Relaxed surfaces of Sr2Ge (Fm-3m)

Miller indices refer to the conventional cell with roughly a = 7.6 Å. A slab's termination, or an adsorbate's site, needn't be the most stable one. Unless it was free, the lattice is the bulk crystal's, which may come from another functional.

A (111) slab (2 Ge and 4 Sr atoms), relaxed in RPBE:
6
Lattice="5.5051 0 0 -2.7526 4.7676 0 0 0 22.1424" pbc="T T F"
Sr 2.753 1.589 7.678
Ge 0 0 8.793
Sr 0 3.178 9.946
Sr 0 0 12.197
Ge 0 3.178 13.35
Sr 2.753 1.589 14.464

A (111) slab with H added as an adsorbate (2 Ge, 1 H and 4 Sr atoms, net moment 0.8 μB), relaxed in RPBE with the first 3 atoms held:
7
Lattice="5.5051 0 0 -2.7526 4.7676 0 0 0 22.1424" pbc="T T F"
Sr 2.753 1.589 6.428
Ge 0 0 7.543
Sr 0 3.178 8.696
Sr -0.001 0.072 10.897
Ge -0.001 3.336 12.168
H -0.002 1.88 13.097
Sr 2.751 1.754 13.231

A (111) slab with H added as an adsorbate (2 Ge, 1 H and 4 Sr atoms, net moment 1 μB), relaxed in RPBE with the first 3 atoms held:
7
Lattice="5.5051 0 0 -2.7526 4.7676 0 0 0 22.1424" pbc="T T F"
Sr 2.753 1.589 6.428
Ge 0 0 7.543
Sr 0 3.178 8.696
Sr 2.755 4.721 11.135
Ge 0.004 3.102 11.919
Sr 2.756 1.716 13.255
H 2.737 4.199 13.638
